Relaxed point defects in ReTeSeCl4 (I-4)

Each is one defect in a periodic cell, named by the atoms that it adds and removes. Nearby atoms may have rearranged, and its site needn't be the most stable one. Unless it was free, the lattice is the bulk crystal's, which may come from another functional.

One interstitial Cl atom (Cl33Re8Se8Te8, charge -1), loosely relaxed in r2SCAN+rVV10:
57
Lattice="10.7931 0 0 0 -10.7931 0 0 0 -13.2941" pbc="T T T"
Cl 4.181 -3.042 -13.206
Cl 6.613 -7.817 -13.021
Re 0.291 -9.532 -12.339
Re 10.478 -1.389 -12.321
Cl 10.108 -7.274 -12.085
Cl 0.674 -3.656 -12.113
Se 1.949 -0.515 -12.033
Se 8.837 -10.403 -11.931
Te 2.092 -7.639 -11.582
Te 8.698 -3.281 -11.489
Cl 4.072 -8.819 -10.988
Cl 6.712 -2.098 -10.932
Cl 3.883 -5.065 -10.185
Cl 7.154 -5.853 -10.011
Cl 0.605 -9.275 -9.906
Cl 10.287 -1.641 -9.868
Cl 7.873 -8.996 -9.267
Cl 3.063 -1.703 -9.158
Te 2.022 -3.745 -8.517
Cl 2.033 -6.611 -8.088
Se 5.283 -7.461 -8.019
Se 5.647 -3.492 -8.03
Te 9.148 -7.244 -7.927
Cl 8.767 -4.191 -7.924
Re 4.092 -5.336 -7.717
Re 6.813 -5.597 -7.613
Cl 2.899 -9.917 -6.999
Cl 7.666 -0.955 -7.024
Cl 9.703 -9.155 -6.65
Cl 1.024 -2.794 -6.598
Cl 10.298 -6.131 -5.924
Re 5.224 -6.81 -5.673
Re 5.502 -4.101 -5.681
Cl 4.271 -1.962 -5.479
Cl 6.507 -8.893 -5.364
Se 3.35 -5.253 -5.399
Se 7.341 -5.638 -5.243
Te 3.664 -8.947 -4.978
Te 7.067 -1.976 -4.992
Cl 9.204 -2.89 -4.508
Cl 1.579 -8.01 -4.428
Cl 1.487 -0.651 -3.517
Cl 9.092 -10.279 -3.431
Cl 4.903 -7.08 -3.221
Cl 5.722 -3.8 -3.221
Cl 1.968 -4.154 -2.426
Cl 8.702 -6.782 -2.34
Te 3.145 -2.165 -1.857
Te 7.511 -8.736 -1.708
Se 0.392 -8.907 -1.392
Se 10.265 -2.022 -1.365
Cl 3.521 -10.172 -1.343
Cl 7.143 -0.742 -1.179
Re 1.263 -0.373 -1.064
Re 9.412 -10.553 -0.997
Cl 2.981 -6.657 -0.259
Cl 7.791 -4.294 -0.134

One interstitial Cl atom (Cl33Re8Se8Te8, charge -3), loosely relaxed in r2SCAN+rVV10:
57
Lattice="10.7931 0 0 0 -10.7931 0 0 0 -13.2941" pbc="T T T"
Cl 6.562 -7.774 -13.154
Cl 4.145 -2.956 -13.128
Re 10.435 -1.312 -12.369
Re 0.259 -9.434 -12.304
Cl 0.692 -3.558 -12.212
Cl 10.03 -7.167 -12.081
Se 8.791 -10.328 -11.997
Se 1.89 -0.433 -11.923
Te 8.667 -3.251 -11.685
Te 2.025 -7.504 -11.476
Cl 3.992 -8.71 -10.957
Cl 6.682 -2.13 -11.042
Cl 7.028 -6.002 -10.133
Cl 3.826 -5.046 -10.146
Cl 10.07 -1.746 -9.987
Cl 0.53 -9.166 -9.885
Cl 3.835 -1.383 -9.535
Cl 7.735 -9.39 -8.935
Te 8.776 -7.303 -8.36
Se 5.731 -3.457 -8.069
Se 5.035 -7.396 -7.973
Cl 8.914 -4.515 -7.998
Cl 1.937 -6.442 -7.944
Te 2.267 -2.942 -7.872
Re 6.734 -5.657 -7.673
Re 4.007 -5.15 -7.693
Cl 0.386 -0.51 -7.516
Cl 8.29 -1.137 -6.75
Cl 2.621 -9.78 -6.603
Cl 9.744 -8.12 -6.367
Cl 0.783 -3.73 -6.008
Re 5.624 -4.037 -5.699
Re 5.195 -6.712 -5.647
Cl 4.54 -1.806 -5.496
Se 3.419 -5.057 -5.354
Cl 6.28 -8.955 -5.331
Se 7.394 -5.695 -5.337
Te 7.217 -2.019 -4.868
Te 3.53 -8.656 -4.782
Cl 1.486 -7.509 -4.215
Cl 9.154 -3.196 -4.038
Cl 9.211 -10.163 -3.498
Cl 1.605 -0.468 -3.465
Cl 5.743 -3.747 -3.217
Cl 5.017 -6.852 -3.136
Cl 8.789 -6.661 -2.365
Cl 2.015 -3.998 -2.4
Te 7.567 -8.629 -1.831
Te 3.202 -2.04 -1.788
Se 10.338 -1.883 -1.421
Se 0.441 -8.775 -1.337
Cl 7.164 -0.602 -1.306
Cl 3.591 -10.058 -1.17
Re 9.45 -10.43 -1.048
Re 1.31 -0.242 -1.007
Cl 7.701 -4.11 -0.435
Cl 2.897 -6.54 -0.199

One interstitial Cl atom (Cl33Re8Se8Te8, charge -2, atomic moments summing to 0.8 μB), loosely relaxed in r2SCAN+rVV10:
57
Lattice="10.7931 0 0 0 -10.7931 0 0 0 -13.2941" pbc="T T T"
Cl 6.663 -7.703 -13.169
Cl 4.166 -2.984 -13.082
Re 10.486 -1.276 -12.366
Re 0.354 -9.435 -12.304
Cl 0.621 -3.562 -12.152
Se 8.868 -10.268 -12.017
Cl 10.194 -7.156 -12.048
Se 1.963 -0.458 -11.96
Te 8.666 -3.135 -11.591
Te 2.163 -7.582 -11.426
Cl 6.705 -1.933 -10.975
Cl 4.142 -8.806 -10.937
Cl 6.953 -5.758 -10.163
Cl 3.652 -4.984 -10.048
Cl 0.567 -9.223 -9.852
Cl 10.192 -1.571 -9.944
Cl 2.988 -1.642 -9.2
Cl 7.844 -9.089 -9.118
Te 8.825 -7.015 -8.452
Se 5.147 -7.346 -8.022
Cl 8.76 -4.171 -8.04
Se 5.479 -3.384 -8.036
Cl 1.972 -6.601 -7.912
Re 6.699 -5.494 -7.699
Te 1.715 -3.316 -7.735
Re 3.955 -5.238 -7.634
Cl 3.093 -9.882 -6.961
Cl 7.726 -0.857 -7.026
Cl 0.507 -1.232 -6.848
Cl 9.795 -7.956 -6.515
Cl 0.546 -4.478 -5.753
Re 5.279 -6.723 -5.678
Re 5.518 -4.01 -5.684
Cl 6.51 -8.865 -5.413
Se 7.411 -5.549 -5.377
Cl 4.176 -1.959 -5.392
Se 3.413 -5.205 -5.274
Te 3.717 -8.834 -4.964
Te 7.016 -1.833 -4.997
Cl 9.115 -2.736 -4.454
Cl 1.586 -7.897 -4.445
Cl 9.295 -10.088 -3.505
Cl 1.659 -0.523 -3.464
Cl 5.04 -6.987 -3.197
Cl 5.824 -3.719 -3.22
Cl 8.885 -6.585 -2.388
Cl 2.037 -4.045 -2.353
Te 7.679 -8.563 -1.842
Te 3.235 -2.087 -1.771
Se 10.358 -1.864 -1.426
Se 0.558 -8.766 -1.34
Cl 7.25 -0.54 -1.332
Cl 3.654 -10.103 -1.212
Re 9.533 -10.388 -1.057
Re 1.368 -0.257 -1.022
Cl 7.737 -4.065 -0.288
Cl 3.038 -6.545 -0.085

Re in place of one Te atom (Cl32Re9Se8Te7, charge +1, atomic moments summing to 1.8 μB), loosely relaxed in r2SCAN+rVV10:
56
Lattice="10.7931 0 0 0 -10.7931 0 0 0 -13.2941" pbc="T T T"
Cl 2.935 -6.445 -13.264
Cl 4.219 -2.969 -13.195
Cl 6.65 -7.738 -13.005
Re 0.508 -9.398 -12.347
Re 10.531 -1.226 -12.252
Cl 10.665 -7.006 -12.006
Cl 0.641 -3.516 -12
Se 2.059 -0.476 -12.039
Se 8.987 -10.152 -11.904
Re 2.189 -7.643 -11.569
Te 8.667 -3.057 -11.415
Cl 4.112 -8.586 -10.998
Cl 6.713 -1.799 -10.942
Cl 6.952 -5.985 -10.097
Cl 3.63 -5.111 -10.111
Cl 0.997 -8.989 -9.932
Cl 10.351 -1.402 -9.801
Cl 3.195 -1.486 -9.048
Cl 7.456 -9.505 -8.95
Te 8.62 -7.51 -8.386
Te 2.024 -3.459 -8.409
Se 5.725 -3.528 -8.056
Se 4.931 -7.445 -7.952
Cl 8.914 -4.711 -7.88
Cl 1.738 -6.238 -7.806
Re 6.67 -5.745 -7.65
Re 3.985 -5.21 -7.649
Cl 8.3 -1.232 -6.914
Cl 2.499 -9.748 -6.813
Cl 1.09 -2.551 -6.457
Cl 9.598 -8.366 -6.426
Re 5.619 -4.095 -5.688
Re 5.072 -6.765 -5.626
Cl 4.592 -1.856 -5.495
Cl 6.112 -8.997 -5.351
Se 7.307 -5.829 -5.303
Se 3.387 -5.014 -5.304
Te 3.328 -8.712 -4.86
Te 7.386 -2.141 -4.945
Cl 1.313 -7.556 -4.335
Cl 9.364 -3.281 -4.28
Cl 1.498 -0.592 -3.494
Cl 9.124 -10.217 -3.407
Cl 4.814 -6.995 -3.173
Cl 5.867 -3.794 -3.238
Cl 8.74 -6.643 -2.279
Cl 1.931 -4.117 -2.303
Te 3.171 -2.144 -1.852
Te 7.555 -8.622 -1.716
Cl 3.595 -10.138 -1.359
Se 0.475 -8.815 -1.42
Se 10.299 -1.904 -1.287
Cl 7.208 -0.583 -1.094
Re 1.331 -0.285 -1.055
Re 9.47 -10.42 -0.971
Cl 7.836 -4.11 -0.055

Re in place of one Te atom (Cl32Re9Se8Te7, charge -1, atomic moments summing to 1.8 μB), loosely relaxed in r2SCAN+rVV10:
56
Lattice="10.7931 0 0 0 -10.7931 0 0 0 -13.2941" pbc="T T T"
Cl 6.503 -7.917 -13.092
Cl 2.317 -6.357 -13.145
Re 0.503 -9.531 -12.292
Re 10.555 -1.36 -12.335
Cl 0.804 -3.547 -12.171
Se 2.07 -0.532 -12.038
Se 8.983 -10.236 -11.935
Te 8.764 -3.238 -11.565
Re 1.559 -7.606 -11.42
Cl 6.762 -2.068 -11.005
Cl 3.682 -8.371 -10.933
Cl 10.573 -6.232 -10.875
Cl 6.97 -6.023 -10.102
Cl 3.752 -4.879 -10.105
Cl 10.327 -1.628 -9.875
Cl 0.668 -9.249 -9.812
Cl 3.355 -1.334 -9.003
Cl 7.346 -9.553 -8.932
Te 2.168 -3.323 -8.458
Te 8.577 -7.586 -8.406
Se 4.91 -7.375 -7.989
Se 5.863 -3.482 -8.039
Cl 1.806 -6.089 -7.855
Cl 8.984 -4.794 -7.888
Re 6.71 -5.747 -7.659
Re 4.066 -5.105 -7.662
Cl 8.434 -1.246 -6.898
Cl 2.395 -9.593 -6.803
Cl 1.198 -2.419 -6.491
Cl 9.54 -8.424 -6.411
Re 5.723 -4.077 -5.683
Re 5.073 -6.721 -5.647
Cl 4.776 -1.795 -5.474
Cl 6.02 -8.997 -5.39
Se 7.343 -5.878 -5.316
Se 3.454 -4.912 -5.32
Te 7.553 -2.197 -4.927
Te 3.247 -8.58 -4.847
Cl 9.514 -3.414 -4.359
Cl 1.278 -7.351 -4.337
Cl 1.549 -0.528 -3.555
Cl 9.215 -10.226 -3.453
Cl 4.822 -6.952 -3.188
Cl 5.992 -3.793 -3.235
Cl 1.977 -4.134 -2.416
Cl 8.688 -6.74 -2.313
Te 3.199 -2.144 -1.92
Te 7.548 -8.765 -1.749
Cl 3.656 -10.195 -1.363
Se 10.361 -1.954 -1.386
Se 0.495 -8.814 -1.308
Cl 7.245 -0.708 -1.189
Re 1.376 -0.333 -1.071
Re 9.512 -10.499 -0.992
Cl 7.883 -4.269 -0.206
Cl 4.306 -3.037 -0.032

Re in place of one Te atom (Cl32Re9Se8Te7, charge -3), loosely relaxed in r2SCAN+rVV10:
56
Lattice="10.7931 0 0 0 -10.7931 0 0 0 -13.2941" pbc="T T T"
Cl 6.558 -7.986 -13.108
Cl 2.359 -6.455 -12.696
Re 0.603 -9.507 -12.484
Re 10.599 -1.369 -12.408
Se 2.114 -0.521 -12.165
Cl 0.791 -3.599 -12.125
Se 9.117 -10.197 -12.032
Te 8.822 -3.19 -11.534
Re 1.32 -7.908 -11.169
Cl 10.227 -6.522 -11.071
Cl 6.798 -2.005 -10.97
Cl 3.483 -8.65 -10.549
Cl 6.957 -5.911 -10.095
Cl 3.785 -4.807 -10.083
Cl 10.392 -1.511 -9.921
Cl 0.522 -8.911 -9.17
Cl 7.421 -9.423 -9.068
Cl 3.294 -1.24 -9.061
Te 2.161 -3.268 -8.507
Te 8.64 -7.474 -8.415
Se 4.928 -7.282 -7.982
Se 5.839 -3.378 -8
Cl 1.804 -6 -7.856
Cl 8.992 -4.667 -7.88
Re 6.706 -5.639 -7.652
Re 4.066 -5.019 -7.634
Cl 8.363 -1.128 -6.907
Cl 2.59 -9.643 -6.782
Cl 1.134 -2.356 -6.565
Cl 9.407 -8.362 -6.336
Re 5.714 -4 -5.655
Re 5.086 -6.649 -5.626
Cl 6.02 -8.959 -5.384
Cl 4.777 -1.703 -5.384
Se 7.362 -5.814 -5.33
Se 3.448 -4.846 -5.287
Te 7.543 -2.132 -4.919
Te 3.289 -8.547 -4.832
Cl 1.255 -7.341 -4.489
Cl 9.538 -3.359 -4.445
Cl 1.535 -0.67 -3.735
Cl 9.185 -10.273 -3.586
Cl 4.87 -6.887 -3.158
Cl 6.096 -3.752 -3.198
Cl 8.715 -6.761 -2.343
Cl 1.908 -4.43 -2.252
Te 3.135 -2.392 -1.957
Te 7.587 -8.817 -1.794
Cl 3.744 -10.454 -1.596
Se 0.608 -8.925 -1.502
Se 10.332 -2.049 -1.44
Cl 7.223 -0.706 -1.196
Re 1.414 -0.498 -1.245
Re 9.557 -10.553 -1.133
Cl 7.888 -4.297 -0.126
Cl 4.329 -3.115 -0.033

Re in place of one Te atom (Cl32Re9Se8Te7, charge -2, atomic moments summing to 0.9 μB), loosely relaxed in r2SCAN+rVV10:
56
Lattice="10.7931 0 0 0 -10.7931 0 0 0 -13.2941" pbc="T T T"
Cl 6.563 -7.979 -13.117
Cl 2.325 -6.454 -12.668
Re 0.593 -9.529 -12.501
Re 10.602 -1.369 -12.409
Se 2.113 -0.528 -12.161
Cl 0.794 -3.599 -12.138
Se 9.126 -10.202 -12.023
Te 8.823 -3.2 -11.545
Re 1.302 -7.907 -11.176
Cl 10.209 -6.499 -11.097
Cl 6.812 -2.014 -10.98
Cl 3.439 -8.642 -10.559
Cl 6.957 -5.895 -10.09
Cl 3.789 -4.827 -10.08
Cl 10.409 -1.522 -9.927
Cl 0.52 -8.882 -9.15
Cl 3.323 -1.274 -9.066
Cl 7.417 -9.4 -9.05
Te 2.169 -3.279 -8.5
Te 8.625 -7.452 -8.402
Se 4.931 -7.29 -7.983
Se 5.845 -3.383 -8.004
Cl 1.811 -6.009 -7.859
Cl 8.979 -4.663 -7.879
Re 6.71 -5.647 -7.649
Re 4.069 -5.027 -7.638
Cl 8.363 -1.12 -6.892
Cl 2.591 -9.654 -6.787
Cl 1.152 -2.355 -6.565
Cl 9.39 -8.338 -6.335
Re 5.724 -4.013 -5.657
Re 5.087 -6.659 -5.633
Cl 6.036 -8.941 -5.393
Cl 4.771 -1.735 -5.406
Se 7.357 -5.808 -5.319
Se 3.455 -4.859 -5.289
Te 7.544 -2.133 -4.917
Te 3.29 -8.557 -4.838
Cl 1.264 -7.355 -4.487
Cl 9.531 -3.349 -4.433
Cl 1.551 -0.695 -3.709
Cl 9.193 -10.292 -3.573
Cl 4.869 -6.896 -3.171
Cl 6.059 -3.76 -3.208
Cl 8.709 -6.762 -2.344
Cl 1.932 -4.409 -2.258
Te 3.148 -2.369 -1.962
Te 7.583 -8.812 -1.799
Cl 3.732 -10.428 -1.575
Se 0.596 -8.92 -1.51
Se 10.34 -2.042 -1.439
Cl 7.239 -0.708 -1.181
Re 1.411 -0.475 -1.233
Re 9.555 -10.548 -1.122
Cl 7.89 -4.303 -0.132
Cl 4.337 -3.092 -0.05

Re in place of one Se atom (Cl32Re9Se7Te8, charge +1), loosely relaxed in r2SCAN+rVV10:
56
Lattice="10.7931 0 0 0 -10.7931 0 0 0 -13.2941" pbc="T T T"
Cl 6.603 -7.755 -13.241
Cl 4.205 -2.999 -12.964
Re 0.232 -9.489 -12.378
Re 10.504 -1.344 -12.306
Cl 0.743 -3.577 -12.05
Se 8.792 -10.419 -11.985
Cl 9.891 -7.3 -12.011
Se 1.966 -0.374 -11.978
Te 1.786 -7.479 -11.608
Te 8.752 -3.257 -11.493
Cl 4.006 -8.31 -11.381
Cl 6.775 -2.087 -10.89
Cl 7.001 -5.958 -10.067
Cl 3.776 -4.913 -10.068
Cl 0.706 -9.052 -9.852
Cl 10.291 -1.549 -9.846
Cl 7.609 -9.464 -8.944
Cl 3.278 -1.387 -8.941
Te 8.698 -7.436 -8.376
Te 2.117 -3.384 -8.392
Se 4.964 -7.406 -8
Se 5.791 -3.49 -7.968
Cl 1.802 -6.188 -7.851
Cl 8.943 -4.665 -7.833
Re 6.718 -5.727 -7.621
Re 4.047 -5.168 -7.627
Cl 8.305 -1.231 -6.897
Cl 2.302 -9.657 -6.709
Cl 9.693 -8.254 -6.382
Cl 1.142 -2.533 -6.424
Re 5.099 -6.791 -5.642
Re 5.665 -4.123 -5.623
Cl 6.128 -9.057 -5.432
Cl 4.658 -1.875 -5.39
Se 7.334 -5.883 -5.272
Se 3.417 -5.037 -5.282
Te 3.439 -8.798 -4.854
Te 7.464 -2.19 -4.918
Cl 9.446 -3.364 -4.339
Cl 1.407 -7.582 -3.806
Cl 1.734 -0.79 -3.455
Cl 9.979 -9.806 -3.334
Cl 4.908 -7.076 -3.188
Cl 5.947 -3.845 -3.181
Cl 2.249 -3.97 -2.294
Cl 9.616 -6.879 -1.992
Te 7.781 -8.577 -1.776
Re 0.599 -8.65 -1.693
Cl 7.185 -0.388 -1.66
Te 3.354 -2.023 -1.649
Cl 2.873 -9.394 -1.475
Se 10.306 -1.988 -1.351
Re 9.541 -10.458 -1.015
Re 1.288 -0.322 -1.008
Cl 1.751 -6.645 -0.754
Cl 7.818 -4.22 -0.153

Re in place of one Se atom (Cl32Re9Se7Te8, charge +3), loosely relaxed in r2SCAN+rVV10:
56
Lattice="10.7931 0 0 0 -10.7931 0 0 0 -13.2941" pbc="T T T"
Cl 6.731 -7.585 -13.2
Cl 4.178 -2.897 -13.078
Cl 10.256 -7.241 -12.602
Re 10.538 -1.243 -12.351
Re 0.451 -9.48 -12.299
Cl 0.636 -3.531 -12.193
Se 8.907 -10.23 -11.984
Se 2.058 -0.494 -11.994
Te 2.303 -7.674 -11.565
Te 8.653 -3.113 -11.631
Cl 4.305 -8.745 -11.202
Cl 6.737 -1.877 -11.029
Cl 3.763 -4.942 -10.059
Cl 7.021 -5.942 -10.03
Cl 0.77 -8.963 -9.889
Cl 10.297 -1.532 -9.93
Cl 7.585 -9.451 -8.956
Cl 3.2 -1.424 -8.974
Te 2.046 -3.41 -8.355
Te 8.675 -7.438 -8.288
Se 4.945 -7.406 -7.964
Se 5.747 -3.484 -7.948
Cl 1.78 -6.235 -7.848
Cl 8.914 -4.665 -7.772
Re 6.686 -5.714 -7.585
Re 4.007 -5.179 -7.609
Cl 8.246 -1.202 -6.807
Cl 2.579 -9.896 -6.641
Cl 1.087 -2.546 -6.399
Cl 9.566 -8.332 -6.281
Re 5.057 -6.778 -5.608
Re 5.595 -4.113 -5.597
Cl 6.016 -9.128 -5.381
Cl 4.57 -1.882 -5.372
Se 3.347 -5.053 -5.266
Se 7.282 -5.853 -5.232
Te 7.386 -2.181 -4.856
Te 3.589 -8.941 -4.783
Cl 9.361 -3.348 -4.246
Cl 9.181 -10.21 -3.475
Cl 1.071 -8.141 -3.457
Cl 1.626 -0.499 -3.458
Cl 4.915 -7.061 -3.153
Cl 5.82 -3.846 -3.147
Cl 9.366 -6.8 -2.337
Cl 1.983 -3.979 -2.267
Te 7.573 -8.619 -1.813
Te 3.252 -2.054 -1.774
Se 10.408 -1.757 -1.42
Cl 3.632 -10.023 -1.293
Re 0.243 -8.322 -1.298
Cl 7.058 -0.303 -1.256
Re 9.525 -10.275 -1.077
Re 1.396 -0.104 -1.024
Cl 2.421 -7.124 -0.798
Cl 7.809 -3.959 -0.373

Re in place of one Se atom (Cl32Re9Se7Te8, charge +2, atomic moments summing to 1 μB), loosely relaxed in r2SCAN+rVV10:
56
Lattice="10.7931 0 0 0 -10.7931 0 0 0 -13.2941" pbc="T T T"
Cl 6.609 -7.756 -13.243
Cl 4.187 -3.009 -12.93
Re 0.219 -9.457 -12.385
Re 10.514 -1.331 -12.302
Se 8.79 -10.422 -11.985
Cl 9.882 -7.311 -11.982
Cl 0.753 -3.552 -12.043
Se 1.966 -0.344 -11.997
Te 1.8 -7.487 -11.544
Te 8.749 -3.247 -11.484
Cl 3.999 -8.331 -11.368
Cl 6.78 -2.069 -10.906
Cl 7.01 -5.948 -10.072
Cl 3.774 -4.903 -10.077
Cl 10.299 -1.53 -9.854
Cl 0.702 -9.078 -9.85
Cl 7.606 -9.456 -8.952
Cl 3.268 -1.382 -8.977
Te 8.696 -7.431 -8.366
Te 2.111 -3.371 -8.396
Se 4.957 -7.388 -8.012
Se 5.793 -3.476 -7.976
Cl 1.804 -6.184 -7.859
Cl 8.941 -4.662 -7.831
Re 6.714 -5.717 -7.627
Re 4.045 -5.151 -7.638
Cl 8.316 -1.225 -6.906
Cl 2.341 -9.711 -6.71
Cl 9.664 -8.267 -6.367
Cl 1.142 -2.513 -6.433
Re 5.084 -6.771 -5.655
Re 5.666 -4.111 -5.632
Cl 6.02 -9.098 -5.448
Cl 4.67 -1.862 -5.397
Se 7.326 -5.882 -5.278
Se 3.413 -5.011 -5.295
Te 3.444 -8.785 -4.873
Te 7.48 -2.189 -4.933
Cl 9.456 -3.366 -4.342
Cl 1.418 -7.524 -3.832
Cl 1.712 -0.83 -3.438
Cl 10.021 -9.8 -3.321
Cl 4.908 -7.063 -3.197
Cl 5.945 -3.839 -3.186
Cl 2.233 -3.998 -2.268
Cl 9.666 -6.912 -1.938
Te 7.75 -8.598 -1.766
Re 0.619 -8.661 -1.674
Cl 7.196 -0.382 -1.67
Te 3.365 -2.08 -1.632
Cl 2.878 -9.418 -1.504
Se 10.291 -2.002 -1.335
Re 9.539 -10.464 -1.015
Re 1.284 -0.341 -1.033
Cl 1.767 -6.684 -0.732
Cl 7.838 -4.204 -0.158

Re in place of one Cl atom (Cl31Re9Se8Te8, charge +2, atomic moments summing to 3.4 μB), loosely relaxed in r2SCAN+rVV10:
56
Lattice="10.7931 0 0 0 -10.7931 0 0 0 -13.2941" pbc="T T T"
Cl 6.481 -7.992 -13.193
Cl 4.154 -2.907 -12.74
Re 0.198 -9.503 -12.299
Re 10.493 -1.4 -12.322
Cl 9.926 -7.291 -12.085
Cl 0.762 -3.61 -12.054
Se 8.768 -10.482 -12.01
Se 1.898 -0.412 -11.892
Te 8.77 -3.377 -11.576
Te 1.928 -7.533 -11.498
Cl 3.946 -8.673 -10.962
Cl 6.799 -2.203 -10.954
Cl 6.848 -5.885 -10.155
Cl 3.653 -4.847 -10.051
Cl 10.208 -1.649 -9.884
Cl 0.392 -9.234 -9.84
Cl 7.31 -9.404 -9.061
Cl 3.484 -1.271 -9.128
Te 8.516 -7.442 -8.524
Se 4.808 -7.269 -8.068
Te 2.143 -2.905 -8.082
Cl 8.852 -4.634 -7.953
Se 5.73 -3.371 -8.036
Cl 1.707 -6.014 -7.764
Re 6.607 -5.628 -7.728
Re 3.942 -5.015 -7.656
Cl 8.326 -1.137 -6.888
Cl 2.139 -10.332 -6.614
Cl 9.492 -8.302 -6.543
Re 5.03 -6.686 -5.722
Re 5.629 -4.025 -5.689
Re 2.033 -1.666 -5.689
Cl 6.048 -8.927 -5.477
Se 7.287 -5.818 -5.403
Cl 4.361 -1.706 -5.425
Se 3.386 -4.948 -5.279
Cl 0.42 -3.146 -5.218
Te 7.691 -2.365 -5.004
Te 3.388 -8.594 -4.688
Cl 1.319 -7.569 -4.281
Cl 9.247 -10.371 -3.511
Cl 1.696 -0.478 -3.523
Cl 5.923 -3.749 -3.275
Cl 4.697 -7.066 -3.217
Cl 8.63 -6.857 -2.433
Cl 2.358 -4.032 -2.221
Te 7.511 -8.867 -1.822
Te 3.42 -2.058 -1.462
Se 10.441 -2.026 -1.381
Se 0.386 -8.877 -1.338
Cl 7.243 -0.866 -1.333
Cl 3.545 -9.995 -1.166
Re 9.464 -10.601 -1.045
Re 1.357 -0.306 -0.956
Cl 2.791 -6.545 -0.161
Cl 7.88 -4.329 -0.248

Re in place of one Cl atom (Cl31Re9Se8Te8, charge +4), loosely relaxed in r2SCAN+rVV10:
56
Lattice="10.7931 0 0 0 -10.7931 0 0 0 -13.2941" pbc="T T T"
Cl 4.333 -2.878 -13.26
Cl 6.652 -7.674 -13.243
Re 9.986 -3.655 -12.532
Re 0.239 -9.495 -12.386
Re 10.278 -1.32 -12.273
Cl 10.109 -7.232 -12.214
Se 8.686 -10.244 -12.052
Cl 1.233 -4.357 -12.068
Se 1.789 -0.627 -11.982
Te 2.248 -7.749 -11.759
Cl 6.565 -2.071 -11.162
Cl 4.095 -9.052 -11.124
Te 8.473 -3.176 -10.354
Cl 7.257 -5.572 -10.19
Cl 3.998 -4.847 -10.177
Cl 0.579 -9.143 -9.976
Cl 10.193 -1.323 -9.804
Cl 3.352 -1.363 -9.088
Cl 7.723 -9.326 -8.998
Te 2.229 -3.355 -8.503
Te 8.894 -7.411 -8.314
Se 5.208 -7.283 -8.152
Cl 1.998 -6.194 -8.052
Se 5.868 -3.352 -7.959
Re 6.904 -5.568 -7.674
Re 4.179 -5.119 -7.736
Cl 9.157 -4.531 -7.728
Cl 2.599 -9.582 -7.098
Cl 8.25 -1.058 -6.822
Cl 1.194 -2.502 -6.58
Cl 9.724 -8.243 -6.334
Re 5.246 -6.732 -5.759
Re 5.719 -4.069 -5.65
Cl 6.316 -8.93 -5.586
Se 3.487 -5.039 -5.402
Cl 4.631 -1.855 -5.398
Se 7.45 -5.771 -5.311
Te 3.48 -8.733 -5.114
Te 7.406 -2.059 -4.871
Cl 1.529 -7.613 -4.393
Cl 9.449 -3.163 -4.298
Cl 9.16 -10.283 -3.521
Cl 1.521 -0.633 -3.471
Cl 4.967 -7.024 -3.344
Cl 5.901 -3.846 -3.214
Cl 8.952 -6.74 -2.442
Te 7.579 -8.583 -1.903
Te 3.291 -2.004 -1.851
Se 0.405 -8.971 -1.454
Se 10.158 -2.048 -1.437
Cl 3.593 -10.468 -1.302
Cl 7.059 -0.587 -1.325
Re 9.339 -10.524 -1.088
Re 1.169 -0.459 -1.043
Cl 3.123 -7.08 -0.568
Cl 8.054 -4.273 -0.182

Re in place of one Cl atom (Cl31Re9Se8Te8, charge -2, atomic moments summing to 1.8 μB), loosely relaxed in r2SCAN+rVV10:
56
Lattice="10.7931 0 0 0 -10.7931 0 0 0 -13.2941" pbc="T T T"
Cl 6.664 -7.655 -13.195
Cl 4.147 -3.009 -13.217
Re 0.335 -9.425 -12.202
Re 10.376 -1.266 -12.215
Cl 10.267 -7.085 -12.078
Se 8.818 -10.186 -11.93
Cl 0.473 -3.551 -11.914
Se 1.873 -0.499 -11.771
Te 8.495 -3.088 -11.466
Te 2.207 -7.594 -11.426
Cl 4.157 -8.872 -10.975
Cl 6.52 -1.868 -10.971
Cl 6.808 -5.878 -10.116
Cl 3.764 -4.763 -10.021
Cl 0.508 -9.112 -9.759
Cl 10.036 -1.48 -9.778
Cl 7.181 -9.48 -8.966
Cl 3.911 -0.968 -8.966
Te 8.405 -7.48 -8.48
Te 2.241 -2.747 -8.084
Se 4.704 -7.168 -8.01
Cl 8.866 -4.764 -7.965
Se 5.769 -3.336 -7.854
Cl 1.717 -5.986 -7.845
Re 6.565 -5.636 -7.644
Re 3.879 -4.899 -7.537
Cl 2.344 -9.536 -6.952
Cl 8.587 -1.396 -6.905
Cl 9.503 -8.355 -6.564
Re 5.046 -6.774 -5.663
Re 2.13 -2.934 -5.662
Cl 6.007 -9.046 -5.508
Re 5.675 -4.075 -5.537
Se 7.298 -5.882 -5.333
Cl 0.21 -4.135 -5.296
Cl 4.311 -1.907 -5.264
Te 3.242 -8.675 -4.952
Se 3.418 -4.981 -4.994
Te 7.681 -2.322 -4.882
Cl 1.231 -1.128 -4.537
Cl 1.245 -7.53 -4.32
Cl 9.342 -10.138 -3.424
Cl 4.815 -7.119 -3.177
Cl 5.976 -3.821 -3.12
Cl 9 -6.556 -2.325
Cl 1.66 -4.263 -2.019
Te 7.736 -8.522 -1.832
Te 2.938 -2.261 -1.824
Cl 3.606 -10.385 -1.328
Se 0.634 -8.874 -1.278
Se 10.281 -1.874 -1.313
Cl 7.214 -0.451 -1.256
Re 9.524 -10.378 -0.957
Re 1.336 -0.372 -0.832
Cl 7.683 -4.1 -0.155
Cl 3.101 -6.666 -0.114
